Relaxed structures: AgCd on amorphous ZrO2

The learned potential PET-MAD made the oxide and the electrode by melting and quenching. DFT then relaxed the atoms toward forces of 0.1 eV/Å.

A periodic stack of oxide and electrode (Ag32Cd31O84Zr42), relaxed in r2SCAN:
189
Lattice="10.5 0 0 0 10.5 0 0 0 27.6896" pbc="T T T"
Zr 6.443 8.563 0.084
Zr 3.945 0.14 0.295
Zr 7.775 1.947 0.405
Zr 3.562 3.53 0.642
O 6.865 0.097 0.833
O 7.397 3.989 0.958
O 1.727 2.759 1.141
O 10.124 5.095 1.1
O 5.805 6.761 1.12
O 9.671 2.603 1.24
Zr 9.548 7.021 1.231
O 2.114 0.038 1.313
O 4.719 9.041 1.281
O 4.496 1.739 1.633
O 2.332 7.601 1.586
O 7.961 8.42 1.581
O 10.224 0.11 1.873
O 3.847 4.946 2.026
Zr 4.118 7.224 2.289
Zr 8.203 10.181 2.474
O 7.62 1.8 2.551
Zr 8.704 4.059 2.582
Zr 0.81 1.857 2.657
Zr 1.54 9.104 2.702
O 10.369 8.001 2.852
O 8.659 6.119 2.971
Zr 5.557 1.448 3.462
O 10.263 3.232 3.683
O 3.315 8.74 3.693
O 6.517 10.111 3.679
O 2.43 2.861 3.815
O 5.585 3.401 3.905
O 1.243 0.284 4.035
Zr 3.746 4.465 4.069
O 4.982 6.368 4.067
O 2.36 5.928 4.243
O 9.02 9.748 4.407
Zr 9.254 7.385 4.514
O 8.077 4.039 4.554
O 4.032 0.866 4.786
O 7.464 7.792 5.393
O 0.635 8.25 5.428
O 6.651 1.475 5.52
O 10.02 5.894 5.592
Zr 3.521 9.492 5.557
Zr 2.471 2.134 5.728
Zr 9.906 3.741 5.732
Zr 7.249 10.026 5.661
Zr 6.639 3.526 5.839
Zr 5.546 7.036 5.838
O 3.976 3.495 5.947
Zr 0.114 10.279 5.861
O 0.291 1.85 5.973
Zr 1.598 6.333 5.968
O 1.377 4.245 6.17
O 3.455 7.453 6.219
O 5.426 9.202 6.219
O 2.158 0.087 6.538
O 6.043 5.327 6.593
O 8.853 10.215 6.888
O 8.351 3.531 7.011
Cd 3.328 3.849 8.544
Cd 1.079 1.813 9.003
Cd 8.303 4.655 9.041
Ag 2.651 6.696 8.961
Cd 10.358 7.301 9.083
Ag 1.703 9.509 9.158
Cd 9.335 10.059 9.154
Cd 5.612 6.157 9.403
Cd 4.516 8.849 9.517
Ag 3.814 1.174 9.573
Ag 0.682 4.611 9.57
Cd 6.593 0.511 10.047
Ag 5.841 3.313 10.028
Cd 9.125 2.29 10.62
Ag 7.735 7.966 10.567
Cd 3.068 5.301 11.447
Ag 1.634 0.505 11.646
Ag 2.325 8.119 11.617
Ag 7.301 5.238 11.701
Cd 9.995 9.012 12.002
Ag 3.969 2.568 12.074
Cd 0.115 6.143 12.073
Cd 0.949 3.296 12.213
Ag 5.29 7.466 12.217
Cd 4.325 10.211 12.345
Ag 7.227 10.046 12.733
Cd 6.908 2.529 12.855
Ag 9.647 1.197 13.267
Ag 5.005 4.792 13.519
Cd 7.915 7.295 13.541
Ag 9.133 4.346 13.758
Cd 2.999 6.853 14.075
Cd 1.446 9.389 14.211
Cd 2.373 1.666 14.262
Ag 9.111 9.546 15.086
Cd 1.307 4.096 15.161
Ag 5.529 7.186 15.233
Ag 5.009 2.262 15.306
Cd 0.047 6.801 15.283
Ag 7.875 1.905 15.576
Cd 6.333 9.962 15.612
Cd 6.684 4.563 15.772
Ag 3.603 10.261 15.91
Cd 0.078 1.349 16.161
Ag 3.824 4.945 16.286
Ag 9.358 4.177 16.51
Ag 8.061 7.154 16.532
Ag 2.492 7.826 16.679
Ag 2.712 2.366 17.223
Ag 1.137 5.529 17.604
Ag 10.315 8.551 17.688
Ag 5.11 8.486 17.82
Ag 8.161 0.39 17.997
Ag 5.391 0.938 18.028
Ag 6.276 5.851 18.446
Ag 7.476 3.109 18.497
Cd 0.163 3.117 18.825
Cd 3.543 6.346 18.833
Cd 2.857 10.072 18.791
Cd 4.711 3.471 18.971
Cd 9.005 5.61 19.008
Cd 7.646 8.41 19.086
Cd 0.145 0.374 19.229
O 2.16 6.646 20.731
O 3.509 9.66 21.101
O 9.465 6.602 21.186
O 4.76 3.684 21.281
O 1.433 3.767 21.384
O 7.551 8.862 21.362
O 8.253 2.406 21.491
Zr 7.731 0.337 21.623
Zr 0.648 5.626 21.636
O 9.943 0.326 21.673
O 5.884 1.12 21.85
Zr 10.277 2.522 21.917
Zr 3.28 7.804 21.923
Zr 6.571 3.512 22.195
Zr 4.058 0.514 22.509
Zr 3.278 4.09 22.624
O 4.363 6.261 22.641
Zr 8.147 7.287 22.551
O 7.152 5.387 22.745
O 2.846 2.066 22.763
O 9.794 4.267 22.831
O 1.736 8.379 23.052
O 1.818 5.581 23.27
Zr 0.316 9.963 23.299
O 9.489 8.504 23.507
O 4.319 9.149 23.612
O 7.706 0.161 23.727
O 10.35 1.647 23.815
O 5.129 3.98 23.751
O 6.52 7.893 23.765
O 2.191 0.049 24.043
O 7.487 2.824 24.039
O 4.838 1.115 24.416
Zr 5.576 6.217 24.357
O 8.768 6.465 24.503
Zr 8.765 4.469 24.634
O 2.806 3.705 24.709
Zr 6.108 9.719 24.738
Zr 2.728 8.679 25.044
Zr 2.467 1.75 25.135
O 3.605 6.811 25.142
Zr 8.808 1.214 25.229
O 10.249 10.011 25.343
Zr 5.598 2.848 25.409
Zr 1.928 5.577 25.358
O 6.837 4.802 25.478
O 1.087 7.506 25.485
O 0.058 4.857 25.701
Zr 9.413 8.002 25.682
O 7.661 9.123 26.02
O 6.855 1.529 26.237
O 8.965 3.073 26.294
O 5.878 7.067 26.271
O 0.95 1.83 26.44
O 5.031 9.65 26.454
O 2.408 9.996 26.58
O 3.821 1.91 26.706
O 5.086 4.078 27.066
O 9.116 0.689 27.208
O 2.206 4.607 27.172
O 8.347 6.711 27.252
Zr 0.278 3.659 27.446
Zr 6.591 5.493 27.44
Zr 0.476 10.422 27.481
O 10.331 8.489 27.609

A periodic stack of oxide and electrode (Ag32Cd31O84Zr42), relaxed in r2SCAN:
189
Lattice="10.5 0 0 0 10.5 0 0 0 27.3049" pbc="T T T"
O 8.769 4.328 0.018
Zr 6.402 6.151 -0.001
O 3.798 3.091 0.092
Zr 1.568 5.463 0.097
Zr 3.558 8.436 0.148
Zr 7.749 2.461 0.219
O 0.473 0.786 0.414
Zr 1.921 2.193 0.728
O 4.656 6.666 0.748
O 5.87 1.641 0.794
O 8.337 0.616 0.891
O 6.481 4.258 1.061
O 2.211 7.122 1.241
O 6.524 8.971 1.304
O 7.893 6.608 1.392
O 1.694 4.035 1.585
O 10.482 5.985 1.59
Zr 4.865 3.368 1.817
O 9.279 8.957 1.782
O 3.385 1.173 1.888
Zr 5.309 0.052 2.096
Zr 8.838 4.879 2.089
Zr 9.883 0.548 2.221
O 8.672 2.694 2.226
O 3.927 8.941 2.293
Zr 0.45 7.724 2.513
O 0.998 1.869 2.771
O 0.982 9.73 2.848
O 3.743 4.755 2.877
Zr 3.92 6.846 2.888
Zr 7.5 8.084 2.922
O 5.975 6.729 3.119
O 5.474 2.097 3.235
O 6.791 10.04 3.475
Zr 2.434 0.489 3.605
Zr 1.669 3.85 3.678
O 10.129 4.169 3.71
O 7.53 4.578 3.831
O 1.933 7.127 3.825
O 9.38 7.347 3.853
O 9.265 0.791 4.189
O 2.929 2.424 4.358
Zr 8.574 2.822 4.384
O 4.206 0.055 4.604
O 4.263 6.671 4.938
Zr 6.274 5.836 5.018
O 7.138 8.031 5.01
Zr 4.886 2.415 5.221
O 6.963 1.731 5.442
O 1.902 4.729 5.489
Zr 7.035 10.156 5.477
O 1.637 0.174 5.569
O 5.324 4.232 5.683
Zr 2.328 6.708 5.765
O 9.928 2.564 5.931
Zr 9.021 7.446 5.944
Zr 10.31 0.624 6.125
O 8.906 9.604 6.222
O 7.843 5.917 6.319
O 0.39 7.044 6.316
Zr 3.668 10.121 6.563
O 2.937 8.303 6.817
O 5.643 9.751 6.817
O 4.049 1.629 6.886
Cd 0.527 4.237 7.219
Cd 3.768 2.375 8.909
Ag 1.787 7.995 8.851
Ag 9.724 2.466 9.022
Cd 6.215 9.047 9.041
Cd 0.655 0.044 9.092
Cd 6.861 6.004 9.175
Ag 8.907 7.992 9.316
Cd 2.396 5.282 9.429
Cd 6.919 2.704 9.532
Cd 9.749 5.275 9.491
Ag 8.359 0.207 9.838
Ag 3.45 10.072 9.938
Ag 4.336 7.258 10.184
Ag 4.891 4.417 10.52
Cd 1.558 2.493 10.909
Cd 0.447 8.222 11.263
Ag 4.569 1.659 11.484
Cd 9.172 3.295 11.886
Ag 8.546 6.156 11.899
Ag 10.216 0.55 12.009
Ag 0.805 5.204 11.967
Ag 5.296 9.414 12.137
Ag 7.2 1.19 12.311
Cd 8.193 9.002 12.479
Cd 5.897 6.676 12.668
Cd 2.551 9.981 12.711
Ag 3.273 4.012 12.834
Cd 2.941 6.966 12.774
Ag 6.435 3.901 12.881
Cd 1.405 1.978 13.849
Ag 10.485 7.185 13.849
Ag 4.824 1.883 14.19
Ag 8.988 1.892 14.471
Cd 8.517 5.11 14.572
Ag 0.2 9.879 14.632
Cd 1.159 4.781 14.849
Ag 6.687 10.449 14.847
Cd 4.524 5.293 15.178
Cd 4.856 8.283 15.331
Cd 8.305 8.278 15.421
Ag 3.028 10.477 15.543
Ag 6.768 3.256 15.807
Ag 2.026 7.839 15.815
Ag 2.975 2.941 16.004
Cd 0.665 1.276 16.712
Ag 6.782 6.211 16.667
Ag 10.185 6.42 16.696
Ag 9.597 3.613 16.797
Cd 5.198 1.14 17.116
Cd 8.191 0.983 17.193
Ag 2.358 5.388 17.394
Ag 10.088 9.168 17.481
Ag 6.459 9.167 17.669
Cd 4.796 4.002 17.946
Cd 4.533 7.046 18.311
Cd 7.579 4.386 18.655
Ag 3.109 1.934 18.809
Cd 8.305 7.259 18.868
Cd 1.639 7.628 18.925
Ag 3.896 9.667 18.88
Cd 0.665 3.157 19.129
Cd 1.239 10.497 19.31
Zr 6.127 1.251 20.17
O 7.436 2.828 20.347
O 7.708 0.12 20.412
O 4.99 6.4 20.669
O 2.369 4.807 21.041
O 0.932 7.153 21.09
O 4.723 2.542 21.195
Zr 4.28 4.589 21.172
O 7.37 8.031 21.282
Zr 5.255 8.23 21.424
O 10.499 3.181 21.458
O 0.135 10.105 21.46
O 5.176 10.375 21.467
O 9.185 5.333 21.72
Zr 8.626 9.751 21.901
Zr 8.424 3.349 21.97
Zr 0.741 5.346 22.046
O 2.495 0.127 22.328
Zr 1.562 8.676 22.293
Zr 0.785 1.452 22.402
O 6.74 4.782 22.397
O 3.533 8.036 22.573
O 9.071 1.318 22.712
Zr 7.837 6.558 22.725
Zr 4.149 1.255 22.787
O 2.483 2.604 22.814
O 9.424 7.973 22.917
O 6.411 2.054 23.109
O 4.243 4.984 23.221
O 5.948 7.527 23.368
O 1.49 6.831 23.622
O 7.475 9.885 23.583
O 0.627 4.319 23.934
O 8.232 3.534 24.063
O 0.856 9.32 24.099
Zr 5.948 3.91 24.155
Zr 3.551 6.603 24.205
Zr 7.785 1.33 24.442
O 0.757 1.581 24.402
O 4.742 0.143 24.503
O 8.796 6.094 24.507
O 4.232 2.705 24.578
Zr 2.207 3.213 24.801
Zr 10.273 7.584 24.789
Zr 5.979 9.024 24.837
Zr 9.633 4.261 25.432
O 6.015 5.311 25.538
O 4.302 7.901 25.546
O 2.776 5.333 25.65
Zr 0.885 0.014 25.807
O 6.477 2.546 25.769
O 7.008 0.01 25.982
O 9.037 2.082 25.955
O 9.685 9.129 26.029
O 2.552 1.335 26.141
O 0.148 6.116 26.181
O 7.037 7.855 26.2
Zr 4.733 1.422 26.281
O 0.959 3.539 26.498
O 1.905 8.97 26.554
Zr 8.077 9.296 27.298
O 4.565 10.137 27.295

A periodic stack of oxide and electrode (Ag32Cd31O84Zr42), relaxed in r2SCAN:
189
Lattice="10.5 0 0 0 10.5 0 0 0 27.5907" pbc="T T T"
Zr 6.791 5.418 0.241
Zr 3.525 7.18 0.3
Zr 8.777 8.695 0.261
O 2.383 0.232 0.515
O 4.674 8.874 0.479
Zr 9.678 3.763 0.585
O 8.312 2.032 0.686
O 0.944 2.47 0.813
O 1.768 7.997 0.942
O 0.626 5.009 1.016
O 7.299 7.424 0.951
Zr 6.213 2.074 1.067
O 10.296 10.19 1.074
O 5.027 6.119 1.153
O 9.764 7.607 1.607
O 6.11 4.016 1.7
O 5.081 0.612 1.767
O 3.057 3.792 1.796
O 8.329 5.055 1.805
O 7.769 9.849 1.776
Zr 1.726 9.664 2.139
Zr 5.83 9.244 2.185
Zr 0.926 6.457 2.323
Zr 9.134 0.906 2.486
O 3.058 6.634 2.543
O 9.658 2.968 2.676
Zr 4.382 4.952 2.742
Zr 8.21 6.984 2.93
O 7.225 1.803 3.029
Zr 1.461 2.844 2.964
O 3.561 9.371 3.148
O 0.726 0.722 3.225
Zr 7.623 3.8 3.394
O 6.195 7.696 3.442
O 3.105 1.973 3.731
O 1.586 4.733 3.735
O 10.01 6.248 3.741
O 1.175 8.292 3.703
O 5.519 3.742 3.991
O 6.027 10.228 4.143
O 7.54 5.584 4.385
O 9.029 0.631 4.511
Zr 3.213 7.52 4.54
O 8.524 8.245 4.511
Zr 3.977 0.439 4.6
O 4.144 5.696 4.702
O 0.688 2.73 5.081
Zr 7.125 1.149 5.237
Zr 10.353 7.646 5.33
Zr 0.459 0.689 5.432
O 7.865 3.164 5.36
Zr 6.567 8.46 5.472
O 2.321 0.03 5.558
O 4.514 8.56 5.622
Zr 1.093 4.656 5.703
O 1.732 6.733 5.7
O 5.132 1.743 5.779
Zr 4.626 3.822 5.811
O 9.857 5.77 6.337
O 10.453 9.383 6.302
Zr 7.788 5.15 6.383
O 7.194 10.077 6.477
O 2.771 4.089 6.604
O 7.229 7.056 6.797
O 5.957 4.537 6.979
Cd 8.486 2.559 8.194
Cd 0.722 9.578 8.495
Ag 0.673 1.913 8.588
Cd 8.252 10.348 8.722
Cd 10.004 4.779 8.807
Cd 2.563 4.145 9.024
Cd 7.467 7.523 9.072
Cd 3.354 1.185 9.213
Cd 4.715 6.363 9.641
Ag 3.166 8.848 9.586
Ag 7.179 4.687 9.721
Cd 1.143 6.887 9.882
Ag 6.433 1.761 9.956
Ag 9.513 8.717 10.729
Ag 4.69 3.786 10.888
Ag 0.661 3.697 11.132
Cd 10.396 1.026 11.289
Cd 4.898 10.329 11.311
Ag 9.139 5.904 11.428
Ag 8.406 3.049 11.725
Ag 6.731 7.657 11.809
Ag 7.664 0.048 12.042
Ag 2.793 2.152 12.137
Ag 3.813 7.695 12.123
Cd 2.137 9.906 12.337
Ag 2.709 5.104 12.477
Ag 0.915 7.271 12.662
Ag 5.939 2.141 12.901
Cd 6.603 4.999 12.953
Cd 9.947 9.592 13.521
Cd 10.21 4.382 13.695
Ag 5.67 9.286 13.8
Cd 8.721 7.044 14.004
Cd 8.742 1.613 14.262
Cd 3.869 0.898 14.547
Cd 4.458 6.443 14.466
Ag 2.337 3.288 14.695
Ag 2.68 8.738 15.032
Ag 5.113 3.775 15.245
Cd 1.609 6.065 15.264
Cd 1.103 0.608 15.353
Ag 7.844 9.254 15.608
Ag 6.317 1.177 15.817
Ag 7.803 3.649 15.941
Ag 6.792 6.361 15.963
Ag 0.024 8.431 16.085
Ag 0.033 3.074 16.21
Ag 9.591 5.69 16.542
Cd 5.149 9.14 16.515
Ag 3.791 2.053 17.177
Ag 3.544 6.904 17.226
Cd 8.812 1.126 17.288
Cd 2.055 4.432 17.642
Cd 2.727 9.721 17.979
Ag 8.531 7.703 18.091
Cd 1.22 1.721 18.413
Ag 0.926 7.082 18.373
Cd 7.538 5.044 18.529
Cd 6.259 2.206 18.602
Cd 4.675 4.625 18.575
Cd 10.328 9.723 18.802
Ag 7.09 9.99 18.782
Cd 5.763 7.515 18.879
O 4.002 9.015 20.733
O 0.297 4.309 20.908
O 1.675 7.234 20.947
O 2.641 2.175 20.98
O 7.656 5.085 21.016
O 10.225 9.55 21.049
O 3.773 5.315 21.192
Zr 3.155 0.271 21.303
Zr 2.201 4.022 21.373
O 5.593 7.187 21.362
O 7.521 0.026 21.712
Zr 5.98 9.199 21.768
O 8.383 2.459 21.947
Zr 5.887 5.281 21.932
Zr 3.455 7.302 21.868
Zr 9.197 4.398 22.019
O 4.998 0.577 22.107
Zr 0.337 7.953 22.238
Zr 9.499 0.469 22.295
O 2.087 9.821 22.644
Zr 6.659 1.733 22.742
O 5.542 3.467 22.723
O 9.714 6.385 22.935
O 0.339 1.776 23.073
O 1.954 4.215 23.344
O 4.477 8.56 23.33
O 7.083 8.416 23.359
O 9.936 9.325 23.52
O 4.368 5.929 23.648
O 1.957 7.338 23.577
O 6.867 5.642 23.828
O 8.158 0.713 24.112
O 9.288 3.99 24.056
Zr 0.626 3.068 24.511
Zr 2.669 9.227 24.558
O 6.391 2.259 24.678
Zr 5.718 7.438 24.652
Zr 8.351 9.23 24.79
Zr 5.648 4.151 24.919
Zr 2.714 5.737 24.925
Zr 9.424 5.837 25.062
O 3.992 10.443 25.331
O 3.74 3.973 25.403
O 0.738 5.14 25.407
O 3.53 7.602 25.731
O 1.199 9.882 25.714
O 1.806 2.192 25.942
O 9.317 7.731 25.915
O 6.793 8.547 25.925
Zr 7.829 1.722 26.055
O 5.757 5.912 26.135
O 9.818 2.477 26.238
O 8.972 10.395 26.478
O 6.699 3.513 26.767
O 8.714 5.135 26.814
Zr 0.561 0.748 26.969
O 6.353 0.742 27.033
O 2.772 5.502 27.046
Zr 4.291 0.258 27.227
Zr 2.716 3.446 27.366
O 4.318 2.312 27.545
